Relaxed structures from a DFT study of HNMe2 adsorbed on Si0.5Ge0.5(100)-(2×1), with one Cl on each dimer atom

They can include metastable forms and reference structures, such as a clean host or a free molecule. Learned potentials proposed many of the starting structures, and made any amorphous part.

A slab (C2Cl8Ge28H23NSi28), relaxed in r2SCAN+rVV10 with the first 32 atoms held:
90
Lattice="11.0667 0 0 0 11.0667 0 0 0 32" pbc="T T F"
H 3.596 0.844 5.008
H 9.13 0.837 5.006
H 4.705 1.918 5.013
H 10.255 1.961 5.027
H 0.814 3.579 5.035
H 6.37 3.603 5.013
H 1.926 4.693 5.019
H 7.489 4.716 5.039
H 9.122 6.337 5.039
H 3.593 6.367 5
H 4.722 7.495 5.027
H 10.248 7.492 5.04
H 0.82 9.111 5.042
H 6.348 9.117 5.04
H 1.931 10.231 5.012
H 7.464 10.232 5.009
Ge 2.767 0 5.954
Ge 8.3 0 5.954
Si 0 2.767 5.954
Ge 5.533 2.767 5.954
Ge 2.767 5.533 5.954
Si 8.3 5.533 5.954
Si 0 8.3 5.954
Si 5.533 8.3 5.954
Si 1.383 1.383 7.337
Ge 6.917 1.383 7.337
Si 4.15 4.15 7.337
Ge 9.683 4.15 7.337
Si 1.383 6.917 7.337
Si 6.917 6.917 7.337
Ge 4.15 9.683 7.337
Ge 9.683 9.683 7.337
Si 2.724 2.81 8.671
Si 0.05 5.516 8.692
Ge 5.537 5.532 8.723
Ge 2.766 8.266 8.734
Si 8.255 8.3 8.683
Si 5.54 11.052 8.708
Ge 0.003 0.042 8.753
Ge 8.321 2.751 8.78
Ge 4.116 1.394 9.992
Ge 9.661 6.891 9.98
Si 1.412 9.693 10.039
Si 1.379 4.15 10.124
Si 6.932 4.168 10.079
Ge 6.875 9.648 10.149
Si 9.71 1.406 10.199
Ge 4.169 6.914 10.229
Ge 0.008 8.308 11.342
Ge 5.528 2.782 11.397
Si 8.301 5.533 11.385
Si 2.78 11.038 11.359
Si 0.035 2.787 11.533
Ge 2.74 5.495 11.64
Ge 8.31 11.061 11.563
Si 5.54 8.285 11.664
Si 1.42 1.301 12.749
Si 9.757 9.636 12.802
Ge 6.854 1.415 12.917
Ge 9.664 4.212 12.872
Si 6.987 6.805 12.873
Si 4.081 9.748 12.87
Ge 4.226 4.09 13.007
Ge 1.306 6.997 12.953
Ge 8.831 7.817 14.04
Si 0.396 10.675 14.001
Si 5.026 0.432 14.098
Ge 3.244 2.121 14.075
Ge 7.708 3.378 14.09
Si 10.544 6.05 14.132
Ge 2.155 8.978 14.126
Si 5.871 5.265 14.309
Cl 4.606 6.989 14.882
Cl 10.857 0.209 15.862
Cl 8.387 8.578 16.039
Cl 5.47 11.015 16.048
Cl 2.567 2.388 16.137
Cl 8.29 2.649 16.122
Cl 10.972 5.55 16.088
N 5.967 4.851 16.223
H 6.306 3.882 16.255
H 7.967 5.558 16.343
Cl 2.34 8.77 16.289
H 3.886 4.501 16.471
C 7.029 5.657 16.887
H 6.712 6.695 16.898
C 4.718 4.911 17.034
H 4.511 5.944 17.293
H 4.874 4.317 17.935
H 7.171 5.287 17.902

A slab (C2Cl8Ge28H23NSi28), relaxed in r2SCAN+rVV10 with the first 32 atoms held:
90
Lattice="11.0667 0 0 0 11.0667 0 0 0 32" pbc="T T F"
H 3.596 0.844 5.008
H 9.13 0.837 5.006
H 4.705 1.918 5.013
H 10.255 1.961 5.027
H 0.814 3.579 5.035
H 6.37 3.603 5.013
H 1.926 4.693 5.019
H 7.489 4.716 5.039
H 9.122 6.337 5.039
H 3.593 6.367 5
H 4.722 7.495 5.027
H 10.248 7.492 5.04
H 0.82 9.111 5.042
H 6.348 9.117 5.04
H 1.931 10.231 5.012
H 7.464 10.232 5.009
Ge 2.767 0 5.954
Ge 8.3 0 5.954
Si 0 2.767 5.954
Ge 5.533 2.767 5.954
Ge 2.767 5.533 5.954
Si 8.3 5.533 5.954
Si 0 8.3 5.954
Si 5.533 8.3 5.954
Si 1.383 1.383 7.337
Ge 6.917 1.383 7.337
Si 4.15 4.15 7.337
Ge 9.683 4.15 7.337
Si 1.383 6.917 7.337
Si 6.917 6.917 7.337
Ge 4.15 9.683 7.337
Ge 9.683 9.683 7.337
Si 2.712 2.818 8.666
Si 0.048 5.513 8.704
Ge 5.533 5.531 8.71
Ge 2.754 8.276 8.739
Si 8.268 8.295 8.681
Si 5.544 11.049 8.707
Ge 0.007 0.039 8.755
Ge 8.335 2.743 8.783
Ge 4.101 1.392 9.965
Ge 9.666 6.895 10.002
Si 1.36 4.132 10.142
Si 6.933 4.17 10.054
Si 1.4 9.695 10.065
Ge 6.909 9.656 10.14
Si 9.742 1.412 10.212
Ge 4.149 6.896 10.212
Ge 5.511 2.79 11.343
Si 2.757 0.013 11.361
Si 8.257 5.553 11.38
Ge 11.064 8.316 11.392
Si 0.03 2.786 11.602
Ge 2.715 5.488 11.639
Si 5.537 8.284 11.597
Ge 8.365 11.053 11.568
Ge 6.845 1.406 12.823
Si 4.118 9.765 12.769
Si 1.451 1.316 12.856
Ge 9.631 4.275 12.881
Si 6.959 6.859 12.857
Si 9.755 9.621 12.89
Ge 4.204 4.068 12.971
Ge 1.284 6.973 12.987
Si 5.098 0.383 14.046
Ge 8.873 7.713 14.048
Ge 3.358 2.087 14.15
Ge 7.739 3.281 14.076
Si 6.042 5.076 14.108
Ge 2.276 8.935 14.051
Si 0.471 10.615 14.056
Si 10.728 5.858 14.347
Cl 0.958 4.184 14.958
Cl 5.689 10.875 15.918
Cl 0.015 0.038 16.004
Cl 8.121 2.555 16.1
Cl 5.595 5.603 16.055
Cl 8.246 8.481 16.053
Cl 2.931 8.68 16.122
Cl 3.136 2.287 16.308
H 8.567 5.568 16.294
N 10.564 6.291 16.253
H 10.214 7.256 16.264
H 1.556 6.677 16.599
H 9.809 4.442 16.9
C 9.483 5.477 16.874
C 0.708 6.248 17.121
H 0.921 5.217 17.382
H 9.296 5.847 17.883
H 0.497 6.832 18.018

A slab (C2Cl8Ge28H23NSi28), relaxed in r2SCAN+rVV10 with the first 32 atoms held:
90
Lattice="11.0667 0 0 0 11.0667 0 0 0 32" pbc="T T F"
H 3.596 0.844 5.008
H 9.13 0.837 5.006
H 4.705 1.918 5.013
H 10.255 1.961 5.027
H 0.814 3.579 5.035
H 6.37 3.603 5.013
H 1.926 4.693 5.019
H 7.489 4.716 5.039
H 9.122 6.337 5.039
H 3.593 6.367 5
H 4.722 7.495 5.027
H 10.248 7.492 5.04
H 0.82 9.111 5.042
H 6.348 9.117 5.04
H 1.931 10.231 5.012
H 7.464 10.232 5.009
Ge 2.767 0 5.954
Ge 8.3 0 5.954
Si 0 2.767 5.954
Ge 5.533 2.767 5.954
Ge 2.767 5.533 5.954
Si 8.3 5.533 5.954
Si 0 8.3 5.954
Si 5.533 8.3 5.954
Si 1.383 1.383 7.337
Ge 6.917 1.383 7.337
Si 4.15 4.15 7.337
Ge 9.683 4.15 7.337
Si 1.383 6.917 7.337
Si 6.917 6.917 7.337
Ge 4.15 9.683 7.337
Ge 9.683 9.683 7.337
Si 2.727 2.798 8.657
Si 0.034 5.524 8.706
Ge 5.538 5.538 8.713
Ge 2.738 8.295 8.744
Si 8.269 8.291 8.679
Si 5.557 11.037 8.709
Ge 0.011 0.035 8.757
Ge 8.332 2.74 8.779
Ge 4.115 1.371 9.969
Ge 9.68 6.937 10.023
Si 1.357 4.112 10.098
Si 6.936 4.167 10.054
Si 1.365 9.681 10.096
Si 9.703 1.374 10.207
Ge 4.175 6.944 10.198
Ge 6.939 9.662 10.153
Ge 5.538 2.763 11.339
Si 8.281 5.547 11.369
Si 2.773 11.05 11.361
Si 0.027 2.734 11.54
Ge 2.708 5.512 11.526
Ge 10.917 8.462 11.479
Si 5.572 8.319 11.631
Ge 8.348 11.046 11.646
Si 1.42 1.269 12.812
Ge 4.188 4.113 12.835
Ge 9.654 4.204 12.822
Ge 1.269 6.986 12.813
Si 4.139 9.786 12.835
Ge 6.819 1.408 12.928
Si 6.969 6.83 12.882
Si 9.648 9.787 13.263
Ge 3.218 2.247 14.039
Ge 2.326 8.8 14.027
Si 4.947 0.53 14.119
Ge 7.762 3.325 14.097
Si 6.001 5.024 14.064
Si 10.634 5.96 14.102
Ge 8.864 7.678 14.121
Si 0.624 10.553 14.157
Cl 8.534 10.954 15.006
H 6.542 9.092 15.246
Cl 0.236 5.342 15.949
Cl 5.399 5.253 16.034
H 6.224 7.483 15.954
N 8.237 8.105 16.012
Cl 2.962 8.208 16.032
Cl 5.204 0.248 16.144
Cl 2.695 2.802 16.069
C 6.786 8.405 16.051
Cl 8.281 3.111 16.201
H 8.707 9.004 16.167
Cl 0.576 11.024 16.165
H 8.247 6.151 16.822
H 6.544 8.883 17
C 8.623 7.143 17.07
H 9.706 7.11 17.152
H 8.188 7.467 18.017

A slab (C2Cl8Ge28H23NSi28), relaxed in r2SCAN+rVV10 with the first 32 atoms held:
90
Lattice="11.0667 0 0 0 11.0667 0 0 0 32" pbc="T T F"
H 3.596 0.844 5.008
H 9.13 0.837 5.006
H 4.705 1.918 5.013
H 10.255 1.961 5.027
H 0.814 3.579 5.035
H 6.37 3.603 5.013
H 1.926 4.693 5.019
H 7.489 4.716 5.039
H 9.122 6.337 5.039
H 3.593 6.367 5
H 4.722 7.495 5.027
H 10.248 7.492 5.04
H 0.82 9.111 5.042
H 6.348 9.117 5.04
H 1.931 10.231 5.012
H 7.464 10.232 5.009
Ge 2.767 0 5.954
Ge 8.3 0 5.954
Si 0 2.767 5.954
Ge 5.533 2.767 5.954
Ge 2.767 5.533 5.954
Si 8.3 5.533 5.954
Si 0 8.3 5.954
Si 5.533 8.3 5.954
Si 1.383 1.383 7.337
Ge 6.917 1.383 7.337
Si 4.15 4.15 7.337
Ge 9.683 4.15 7.337
Si 1.383 6.917 7.337
Si 6.917 6.917 7.337
Ge 4.15 9.683 7.337
Ge 9.683 9.683 7.337
Si 2.725 2.804 8.668
Si 0.047 5.513 8.697
Ge 5.537 5.532 8.717
Ge 2.753 8.28 8.735
Si 8.258 8.301 8.681
Si 5.545 11.048 8.71
Ge 0.001 0.044 8.756
Ge 8.331 2.744 8.78
Ge 4.114 1.383 9.988
Ge 9.659 6.896 9.985
Si 1.366 4.125 10.12
Si 6.937 4.163 10.063
Si 1.401 9.702 10.057
Si 9.714 1.401 10.215
Ge 4.164 6.922 10.208
Ge 6.904 9.665 10.155
Ge 5.537 2.774 11.37
Si 8.281 5.54 11.376
Ge 11.054 8.321 11.36
Si 2.768 11.056 11.376
Si 0.034 2.766 11.566
Ge 2.73 5.49 11.588
Si 5.537 8.307 11.628
Ge 8.336 11.062 11.611
Si 1.434 1.297 12.825
Si 6.968 6.846 12.847
Si 4.104 9.768 12.846
Ge 6.833 1.415 12.929
Ge 4.218 4.098 12.935
Ge 9.655 4.228 12.864
Ge 1.294 6.964 12.91
Si 9.773 9.629 12.888
Si 5.014 0.444 14.128
Ge 3.269 2.181 14.114
Ge 7.761 3.326 14.134
Si 6.038 5.096 14.126
Si 10.552 6.038 14.146
Ge 8.816 7.78 14.08
Ge 2.248 8.876 14.087
Si 0.481 10.603 14.073
Cl 11.052 0.041 15.998
Cl 5.556 5.632 16.041
Cl 5.494 10.991 16.048
Cl 2.711 2.681 16.142
Cl 11.02 5.576 16.08
Cl 8.28 8.322 16.108
Cl 2.72 8.384 16.138
Cl 8.28 2.849 16.177
H 11.023 8.269 17.554
N 0.106 8.145 18.549
H 1.439 9.756 18.595
H 9.598 6.771 18.658
C 0.557 9.398 19.128
H 10.859 10.193 19.112
C 9.947 7.671 19.165
H 9.13 8.413 19.153
H 10.144 7.417 20.209
H 0.837 9.232 20.171

A slab (Cl8Ge28H16Si28), relaxed in r2SCAN+rVV10 with the first 32 atoms held:
80
Lattice="11.0667 0 0 0 11.0667 0 0 0 28" pbc="T T F"
H 3.596 0.844 5.008
H 9.13 0.837 5.006
H 4.705 1.918 5.013
H 10.255 1.961 5.027
H 0.814 3.579 5.035
H 6.37 3.603 5.013
H 1.926 4.693 5.019
H 7.489 4.716 5.039
H 9.122 6.337 5.039
H 3.593 6.367 5
H 4.722 7.495 5.027
H 10.248 7.492 5.04
H 0.82 9.111 5.042
H 6.348 9.117 5.04
H 1.931 10.231 5.012
H 7.464 10.232 5.009
Ge 2.767 0 5.954
Ge 8.3 0 5.954
Si 0 2.767 5.954
Ge 5.533 2.767 5.954
Ge 2.767 5.533 5.954
Si 8.3 5.533 5.954
Si 0 8.3 5.954
Si 5.533 8.3 5.954
Si 1.383 1.383 7.337
Ge 6.917 1.383 7.337
Si 4.15 4.15 7.337
Ge 9.683 4.15 7.337
Si 1.383 6.917 7.337
Si 6.917 6.917 7.337
Ge 4.15 9.683 7.337
Ge 9.683 9.683 7.337
Si 2.736 2.794 8.66
Si 0.081 5.479 8.658
Ge 5.532 5.545 8.703
Si 8.272 8.3 8.683
Si 5.572 11.047 8.719
Ge 11.05 0.05 8.777
Ge 8.335 2.732 8.77
Ge 2.685 8.321 8.777
Ge 9.671 6.821 9.9
Ge 4.103 1.36 9.983
Si 6.909 4.127 10.019
Si 1.402 4.129 10.109
Si 9.719 1.425 10.243
Ge 4.182 6.98 10.17
Si 1.264 9.689 10.18
Ge 6.98 9.713 10.189
Si 8.277 5.494 11.28
Ge 5.523 2.775 11.356
Si 2.741 11.065 11.388
Ge 2.806 5.508 11.527
Ge 10.889 8.18 11.462
Si 0.055 2.797 11.561
Si 5.561 8.37 11.588
Ge 8.375 0.071 11.731
Si 7.1 6.96 12.697
Si 1.492 1.384 12.831
Ge 9.676 4.273 12.833
Si 4.14 9.829 12.845
Ge 4.324 4.218 12.889
Ge 1.393 6.94 12.851
Ge 6.815 1.504 12.973
Ge 9.204 7.913 13.419
Si 9.463 10.192 13.715
Ge 2.293 8.868 14.03
Ge 3.309 2.352 14.081
Ge 7.782 3.435 14.138
Si 6.161 5.268 14.058
Si 10.639 6.085 14.08
Si 4.967 0.547 14.156
Si 0.658 10.715 14.2
Cl 8.412 10.905 15.349
Cl 5.655 5.864 15.952
Cl 5.18 0.047 16.131
Cl 2.751 3.011 16.066
Cl 10.83 5.717 16.081
Cl 2.77 8.252 16.052
Cl 0.69 0.162 16.189
Cl 8.225 3.125 16.232
